Relaxed structures: P21/c SrNb2O6(010) on Cc Cu2SnS3(010)

1 cell of SrNb2O6(010) on 2 of Cu2SnS3(010), with [100] along [101]; the film is strained by −0.7% and −1.6% in the plane and +1.2% along its normal. The learned potential PET-MAD placed the film on the substrate, for up to three pairs of terminations. DFT then relaxed up to 6 Å on each side of the interface, with the rest of the substrate held and the rest of the film rigid, and the same atoms of each slab alone.

The interface (32 Cu, 28 Nb, 84 O, 48 S, 16 Sn and 14 Sr atoms), relaxed in r2SCAN+rVV10:
222
Lattice="-4.3878 6.2501 0 -8.8374 -6.2501 0 0 0 56" pbc="T T F"
S -10.974 -0.594 6.939
S -4.362 -0.594 6.939
S -8.677 -3.862 6.995
S -6.452 2.388 6.995
Sn -10.728 -2.849 7.616
Sn -4.116 -2.849 7.616
Cu -8.486 -5.966 7.671
Cu -6.261 0.284 7.671
Cu -7.728 -3.109 8.941
S -7.777 -0.799 8.91
S -1.165 -0.799 8.91
Cu -9.973 -0.039 8.934
Cu -3.36 -0.039 8.934
Cu -5.503 3.141 8.941
S -9.98 2.287 9.139
S -3.368 2.287 9.139
Sn -13.149 -0.056 10.82
Sn -6.536 -0.056 10.82
S -8.857 -3.797 10.863
Cu -11.063 -3.06 10.917
Cu -4.45 -3.06 10.917
S -10.859 -0.774 10.927
S -4.247 -0.774 10.927
S -6.633 2.453 10.863
Cu -9.942 0.071 12.823
Cu -3.33 0.071 12.823
S -7.745 -0.661 12.922
S -1.133 -0.66 12.922
S -9.742 2.352 12.861
S -3.13 2.352 12.861
Sn -7.642 -3.162 12.957
Sn -5.417 3.088 12.957
S -11.055 -0.787 14.625
S -4.442 -0.787 14.625
Cu -10.978 -3.067 14.74
Cu -4.365 -3.067 14.74
Cu -8.784 -6.192 14.769
Cu -6.559 0.058 14.769
S -8.861 -3.912 14.884
S -6.636 2.338 14.884
S -5.551 -3.786 16.587
S -7.548 -0.773 16.648
Sn -9.836 -0.037 16.552
Sn -3.223 -0.037 16.552
S -3.326 2.465 16.587
S -5.324 5.477 16.648
Cu -7.748 -3.054 16.686
Cu -5.523 3.196 16.686
Cu -8.861 -6.179 18.556
S -8.661 -3.898 18.594
Cu -6.636 0.071 18.556
S -6.436 2.352 18.594
Sn -10.948 -3.162 18.69
S -11.052 -0.66 18.655
S -4.439 -0.661 18.655
Sn -8.724 3.088 18.69
S -7.748 -0.787 20.358
S -1.136 -0.787 20.358
Cu -7.671 -3.067 20.473
Cu -9.865 0.058 20.502
Cu -3.253 0.058 20.502
Cu -5.447 3.183 20.473
S -5.554 -3.912 20.616
S -3.33 2.338 20.616
S -8.858 -3.785 22.319
Sn -13.142 -0.037 22.284
Sn -6.53 -0.037 22.284
S -6.633 2.465 22.319
Cu -11.054 -3.054 22.419
Cu -4.442 -3.054 22.419
S -10.855 -0.773 22.381
S -4.242 -0.773 22.381
Cu -9.929 0.168 24.249
Cu -3.346 0.028 24.337
S -3.148 2.302 24.265
S -9.751 2.416 24.347
Sn -7.662 -3.1 24.417
S -1.143 -0.684 24.354
S -7.761 -0.602 24.39
Sn -5.438 3.057 24.488
S -10.985 -0.704 26.04
Cu -11.061 -2.963 26.12
S -4.494 -0.801 26.119
Cu -8.686 -6.139 26.171
S -8.947 -3.895 26.298
Cu -6.596 0.067 26.331
Cu -4.481 -3.098 26.352
S -6.762 2.309 26.382
Cu -7.197 -3.259 27.556
S -1.184 -0.43 27.885
Sn -3.421 0.454 27.909
S -3.578 2.871 27.891
Cu -5.78 3.555 28.031
S -7.42 -1.123 28.069
S -9.702 2.083 28.207
Sn -9.866 -0.414 28.284
O -4.485 0.167 29.622
O -6.975 3.598 29.694
O -7.382 0.9 30.088
O -2.134 1.694 30.501
O -5.325 -2.32 30.618
O -4.662 5.356 30.616
Nb -6.389 -0.692 30.659
Nb -8.46 2.374 30.669
Sr -11.396 -2.108 30.802
O -4.668 2.657 31.093
Sr -8.603 -4.826 31.225
Nb -3.621 0.962 31.231
Nb -5.909 4.169 31.177
O -7.767 -1.434 31.636
O -9.637 1.28 31.659
O -2.828 -0.694 31.813
O -5.485 0.105 32.09
O -7.43 2.869 32.162
O -9.837 -2.968 32.548
O -11.684 -0.305 32.566
O -7.189 -3.752 32.978
O -3.395 1.647 33.149
O -5.212 4.23 33.176
Nb -8.092 -2.197 33.536
Sr -4.255 -1.673 33.616
O -0.777 0.78 33.58
Nb -10.284 0.96 33.552
O -9.152 -0.494 33.923
Sr -5.845 1.888 33.956
Nb -1.928 2.445 34.027
Nb -4.113 5.518 33.978
O -9.271 2.236 34.54
O -6.651 -1.509 34.55
O -2.839 3.992 34.59
O -9.032 -3.042 35.001
O -11.515 0.512 34.989
O -4.626 0.06 35.382
O -7.13 3.63 35.391
O -7.267 0.869 35.798
O -2.217 1.588 35.826
O -4.861 5.371 35.855
Sr -10.213 -1.223 36.407
Nb -6.379 -0.665 36.413
Nb -8.54 2.394 36.443
O -4.8 2.595 36.426
Sr -8.665 -4.799 36.815
O -5.242 -2.373 36.799
Nb -3.657 0.888 36.815
Nb -5.883 4.079 36.784
O -7.824 -1.363 37.4
O -2.777 -0.648 37.429
O -9.572 1.107 37.37
O -5.415 0.165 37.843
O -7.301 2.846 37.839
O -9.836 -2.957 38.211
O -11.718 -0.282 38.218
O -7.194 -3.771 38.625
O -3.399 1.758 38.653
O -5.152 4.231 38.683
Nb -8.076 -2.238 39.237
Sr -4.248 -1.679 39.237
O -0.821 0.756 39.247
Nb -10.301 0.951 39.27
O -9.218 -0.528 39.632
Sr -5.792 1.899 39.644
Nb -1.963 2.469 39.643
Nb -4.13 5.527 39.61
O -6.638 -1.533 40.226
O -9.277 2.243 40.198
O -2.853 3.993 40.259
O -9.047 -3.062 40.67
O -11.549 0.503 40.663
O -4.626 0.06 41.037
O -7.13 3.63 41.046
O -7.267 0.869 41.453
O -2.217 1.588 41.481
O -4.861 5.371 41.51
Sr -10.213 -1.223 42.062
Nb -6.379 -0.665 42.067
Nb -8.54 2.394 42.098
O -4.8 2.595 42.081
Nb -5.883 4.079 42.438
Sr -8.665 -4.799 42.47
O -5.242 -2.373 42.453
Nb -3.657 0.888 42.469
O -9.572 1.107 43.025
O -7.824 -1.363 43.055
O -2.777 -0.648 43.084
O -5.415 0.165 43.498
O -7.301 2.846 43.494
O -9.836 -3.015 43.892
O -11.779 -0.266 43.892
O -7.148 -3.738 44.289
O -3.405 1.757 44.322
O -5.145 4.221 44.339
Nb -8.079 -2.184 44.89
Nb -10.306 1.011 44.908
Sr -4.274 -1.705 44.957
O -0.844 0.74 45.139
O -9.271 -0.558 45.232
Sr -5.979 1.768 45.262
Nb -1.966 2.403 45.337
Nb -4.097 5.433 45.326
O -6.688 -1.336 45.81
O -9.123 2.153 45.805
O -11.641 -2.219 45.901
O -8.995 -3.019 46.333
O -11.495 0.553 46.324
O -4.457 0.253 46.581
O -6.876 3.708 46.583
O -7.3 0.839 47.274
O -2.197 1.833 47.308
O -4.648 5.338 47.317
Sr -10.064 -1.11 47.573
O -5.178 -2.336 47.682
Sr -8.651 -4.787 47.885
Nb -6.418 -0.854 47.858
Nb -8.591 2.249 47.858
Nb -3.774 0.906 48.116
Nb -6.025 4.123 48.116
O -4.659 2.702 48.33
O -7.832 -1.666 48.605
O -9.838 1.192 48.598
O -2.484 -0.435 48.786
O -5.274 0.066 49.089
O -7.343 3.02 49.092

The strained slab of P21/c SrNb2O6(010) alone (28 Nb, 84 O and 14 Sr atoms), relaxed in r2SCAN+rVV10:
126
Lattice="-4.3878 6.2501 0 -8.8374 -6.2501 0 0 0 33.6" pbc="T T F"
O -4.74 0.168 7.124
O -7.087 3.503 7.123
O -7.503 0.715 7.437
O -2.176 1.796 7.676
O -4.683 5.361 7.679
O -5.373 -2.453 7.909
Nb -6.277 -0.679 8.128
Nb -8.388 2.327 8.12
Sr -11.389 -2.052 8.219
Nb -3.655 1.005 8.405
O -4.656 2.716 8.39
Nb -5.924 4.23 8.406
Sr -8.75 -4.866 8.691
O -7.738 -1.494 9.065
O -2.801 -0.649 9.057
O -9.669 1.236 9.053
O -5.49 0.065 9.599
O -7.424 2.812 9.593
O -9.875 -2.966 9.909
O -11.737 -0.322 9.913
O -7.244 -3.802 10.379
O -3.366 1.654 10.405
O -5.231 4.288 10.416
Nb -8.093 -2.195 10.905
Nb -10.301 0.964 10.925
Sr -4.187 -1.635 11.007
O -0.81 0.764 10.97
O -9.187 -0.51 11.311
Sr -5.771 1.926 11.347
Nb -1.954 2.419 11.382
Nb -4.125 5.49 11.357
O -6.649 -1.536 11.931
O -9.294 2.241 11.908
O -2.914 3.957 11.957
O -9.083 -3.05 12.365
O -11.547 0.474 12.354
O -4.644 0.05 12.751
O -7.149 3.619 12.761
O -7.285 0.859 13.168
O -2.235 1.578 13.195
O -4.879 5.361 13.225
Sr -10.231 -1.233 13.777
Nb -6.397 -0.675 13.782
Nb -8.559 2.384 13.813
O -4.819 2.585 13.796
Sr -8.683 -4.809 14.184
O -5.26 -2.384 14.168
Nb -3.676 0.877 14.184
Nb -5.901 4.069 14.153
O -9.59 1.097 14.74
O -7.842 -1.374 14.769
O -2.795 -0.658 14.799
O -5.433 0.155 15.212
O -7.319 2.836 15.208
O -9.854 -2.968 15.58
O -11.736 -0.292 15.587
O -7.212 -3.781 15.994
O -3.418 1.748 16.022
O -5.17 4.221 16.053
Nb -8.095 -2.249 16.606
Sr -4.266 -1.69 16.607
O -0.839 0.746 16.616
Nb -10.319 0.94 16.64
O -9.236 -0.538 17.001
Sr -5.81 1.889 17.014
Nb -1.981 2.458 17.013
Nb -4.148 5.516 16.979
O -6.656 -1.543 17.595
O -9.295 2.233 17.567
O -2.871 3.982 17.628
O -9.065 -3.072 18.04
O -11.567 0.493 18.032
O -4.644 0.05 18.406
O -7.149 3.619 18.415
O -7.285 0.859 18.822
O -2.235 1.578 18.85
O -4.879 5.361 18.879
Sr -10.231 -1.233 19.431
Nb -6.397 -0.675 19.437
Nb -8.559 2.384 19.468
O -4.819 2.585 19.45
Sr -8.683 -4.809 19.839
O -5.26 -2.384 19.823
Nb -3.676 0.877 19.839
Nb -5.901 4.069 19.808
O -7.842 -1.374 20.424
O -9.59 1.097 20.395
O -2.795 -0.658 20.453
O -5.433 0.155 20.867
O -7.319 2.836 20.863
O -9.854 -3.025 21.261
O -11.798 -0.276 21.261
O -7.166 -3.748 21.659
O -3.423 1.747 21.691
O -5.163 4.21 21.709
Nb -8.097 -2.194 22.26
Sr -4.293 -1.715 22.327
Nb -10.324 1 22.277
O -0.862 0.73 22.508
O -9.289 -0.568 22.602
Sr -5.997 1.758 22.631
Nb -1.984 2.393 22.707
Nb -4.115 5.423 22.695
O -6.707 -1.347 23.18
O -9.142 2.142 23.175
O -2.822 4.021 23.27
O -9.013 -3.029 23.703
O -11.514 0.543 23.693
O -4.475 0.243 23.95
O -6.895 3.697 23.953
O -7.319 0.828 24.643
O -2.215 1.822 24.677
O -4.666 5.328 24.686
Sr -10.083 -1.12 24.943
O -5.196 -2.346 25.051
Nb -6.436 -0.864 25.227
Nb -8.609 2.239 25.228
Sr -8.669 -4.797 25.255
Nb -3.792 0.896 25.485
Nb -6.044 4.113 25.485
O -4.677 2.692 25.7
O -7.85 -1.676 25.974
O -9.856 1.181 25.967
O -2.502 -0.445 26.155
O -5.292 0.056 26.459
O -7.362 3.009 26.461

The interface (32 Cu, 28 Nb, 84 O, 48 S, 16 Sn and 14 Sr atoms), relaxed in r2SCAN+rVV10:
222
Lattice="-4.3878 6.2501 0 -8.8374 -6.2501 0 0 0 57.6" pbc="T T F"
S -7.597 -0.4 6.825
S -0.985 -0.4 6.825
Cu -9.453 -0.398 7.811
Cu -2.84 -0.398 7.811
Sn -8.854 -6.187 8.905
Sn -6.629 0.063 8.905
S -8.769 -3.705 9.057
S -6.544 2.545 9.057
S -10.976 -0.795 9.224
S -4.363 -0.795 9.224
Cu -10.746 -2.948 9.713
Cu -8.521 3.302 9.713
S -7.689 -0.648 11.121
S -1.076 -0.648 11.121
Cu -9.883 -0.013 11.078
Cu -3.27 -0.013 11.078
Sn -7.655 -3.153 11.184
S -9.787 2.267 11.165
S -3.174 2.267 11.165
Sn -5.431 3.097 11.184
S -11.055 -0.787 12.866
S -4.442 -0.787 12.866
Cu -8.784 -6.192 13.009
Cu -10.978 -3.067 12.98
Cu -4.365 -3.067 12.98
Cu -6.559 0.058 13.009
S -8.861 -3.912 13.124
S -6.636 2.338 13.124
S -5.551 -3.786 14.827
Sn -9.836 -0.037 14.792
Sn -3.223 -0.037 14.792
S -3.326 2.465 14.827
Cu -7.748 -3.054 14.926
S -7.548 -0.773 14.888
Cu -5.523 3.196 14.926
S -5.324 5.477 14.888
Cu -8.861 -6.179 16.796
S -8.661 -3.898 16.834
Cu -6.636 0.071 16.796
S -6.436 2.352 16.834
Sn -10.948 -3.162 16.931
S -11.052 -0.66 16.895
S -4.439 -0.661 16.895
Sn -8.724 3.088 16.931
S -7.748 -0.787 18.598
S -1.136 -0.787 18.598
Cu -7.671 -3.067 18.713
Cu -9.865 0.058 18.742
Cu -3.253 0.058 18.742
Cu -5.447 3.183 18.713
S -5.554 -3.912 18.857
S -3.33 2.338 18.857
Sn -13.142 -0.037 20.525
Sn -6.53 -0.037 20.525
S -8.858 -3.785 20.56
S -10.855 -0.773 20.621
S -4.242 -0.773 20.621
S -6.633 2.465 20.56
Cu -11.054 -3.054 20.659
Cu -4.442 -3.054 20.659
Cu -9.942 0.071 22.529
Cu -3.33 0.071 22.529
S -7.745 -0.661 22.628
S -1.133 -0.66 22.628
S -9.742 2.352 22.567
S -3.13 2.352 22.567
Sn -7.642 -3.162 22.663
Sn -5.417 3.088 22.663
S -11.055 -0.787 24.331
S -4.442 -0.787 24.331
Cu -10.978 -3.067 24.446
Cu -4.365 -3.067 24.446
Cu -8.784 -6.192 24.475
Cu -6.559 0.058 24.475
S -8.86 -3.908 24.601
S -6.662 2.32 24.555
S -5.527 -3.745 26.264
Sn -3.294 -0.1 26.317
Sn -9.856 0.006 26.279
S -3.314 2.393 26.266
Cu -5.452 3.139 26.286
S -5.388 5.409 26.282
Cu -7.716 -3.091 26.422
S -7.572 -0.799 26.373
Cu -8.639 -5.965 27.713
Cu -6.327 0.277 27.852
S -6.393 2.462 28.233
S -11.117 -0.723 28.275
S -8.685 -3.874 28.373
Sn -8.741 3.066 28.445
Sn -2.202 3.092 28.407
S -4.409 -0.672 28.479
S -9.711 1.528 29.851
Cu -5.373 3.16 30.024
Cu -7.374 -3.914 30.059
S -3.249 2.922 30.576
O -4.822 -2.056 31.525
O -6.823 0.802 31.502
O -6.419 3.597 31.683
O -7.438 -3.751 32.004
O -9.312 -1.03 32.051
Nb -3.251 -1.367 32.512
O -4.193 0.42 32.526
Nb -5.492 1.815 32.515
Sr -12.519 -0.794 32.565
Nb -5.929 -3.008 32.772
Nb -8.104 0.071 32.771
Sr -9.74 -3.365 32.938
O -9.102 1.732 32.92
O -1.701 -0.469 33.321
O -6.766 -1.331 33.36
O -4.357 3.165 33.408
O -3.959 -2.066 34.009
O -6.473 1.45 33.995
O -8.548 -5.266 34.225
O -11.091 -1.693 34.259
O -2.392 1.793 34.675
O -6.232 -3.547 34.765
O -8.691 -0.068 34.78
Nb -1.502 0.212 35.25
O -8.819 -2.782 35.298
Sr -5.421 -0.406 35.333
Nb -3.675 3.257 35.3
O -4.788 4.776 35.617
Nb -7.63 -4.41 35.674
Nb -9.855 -1.237 35.671
Sr -8.218 2.29 35.67
O -2.938 -0.457 36.265
O -11.068 0.302 36.266
O -4.69 1.986 36.252
O -9.364 -5.195 36.68
O -11.289 -2.48 36.706
O -4.96 -2.063 37.082
O -6.843 0.617 37.091
O -7.369 -3.591 37.526
O -6.707 3.378 37.498
O -9.113 -1.124 37.555
Nb -3.207 -1.338 38.112
Sr -12.598 -0.78 38.107
O -9.173 1.652 38.126
Nb -5.433 1.853 38.143
Sr -9.759 -3.454 38.515
Nb -5.929 -2.891 38.514
Nb -8.091 0.168 38.484
O -4.344 0.37 38.499
O -6.809 -1.355 39.129
O -1.762 -0.64 39.1
O -4.402 3.14 39.07
O -4.171 -2.168 39.543
O -6.672 1.401 39.539
O -8.588 -5.296 39.911
O -11.093 -1.721 39.918
O -2.392 1.767 40.325
O -6.187 -3.761 40.353
O -8.822 0.016 40.383
O -8.765 -2.76 40.947
Sr -5.338 -0.324 40.937
Nb -1.509 0.235 40.937
Nb -3.672 3.296 40.97
Nb -7.623 -4.472 41.343
Nb -9.844 -1.28 41.31
Sr -8.181 2.348 41.344
O -4.756 4.775 41.332
O -2.948 -0.47 41.926
O -4.696 2.004 41.898
O -11.121 0.254 41.959
O -9.376 -5.191 42.37
O -11.262 -2.507 42.363
O -4.96 -2.063 42.737
O -6.843 0.617 42.746
O -7.369 -3.591 43.181
O -9.113 -1.124 43.21
O -6.707 3.378 43.153
Nb -3.207 -1.338 43.767
Sr -12.598 -0.78 43.762
O -9.173 1.652 43.781
Nb -5.433 1.853 43.798
Nb -8.091 0.168 44.138
Sr -9.759 -3.454 44.17
Nb -5.929 -2.891 44.169
O -4.344 0.37 44.153
O -4.402 3.14 44.725
O -6.809 -1.355 44.784
O -1.762 -0.64 44.755
O -4.171 -2.168 45.197
O -6.672 1.401 45.194
O -8.587 -5.239 45.592
O -11.032 -1.737 45.592
O -6.181 -3.76 46.022
O -8.829 0.026 46.039
O -2.438 1.735 45.989
Nb -1.507 0.181 46.59
Nb -3.668 3.236 46.608
Sr -5.312 -0.298 46.657
O -8.742 -2.743 46.839
O -4.703 4.805 46.932
Nb -7.62 -4.406 47.037
Nb -9.877 -1.186 47.026
Sr -7.995 2.479 46.962
O -2.898 -0.667 47.51
O -4.85 2.094 47.505
O -11.17 0.216 47.601
O -9.428 -5.235 48.033
O -11.316 -2.556 48.024
O -5.129 -2.256 48.281
O -7.097 0.539 48.283
O -7.389 -3.836 49.008
O -9.326 -1.091 49.017
O -6.673 3.408 48.974
Sr -3.909 5.357 49.273
O -4.408 0.333 49.382
Sr -9.772 -3.467 49.585
Nb -3.168 -1.15 49.558
Nb -5.383 1.997 49.558
Nb -5.812 -2.909 49.816
Nb -7.948 0.124 49.816
O -9.314 1.545 50.03
O -1.754 -0.337 50.305
O -4.136 3.055 50.298
O -7.102 -1.568 50.486
O -4.312 -2.07 50.789
O -6.63 1.227 50.792
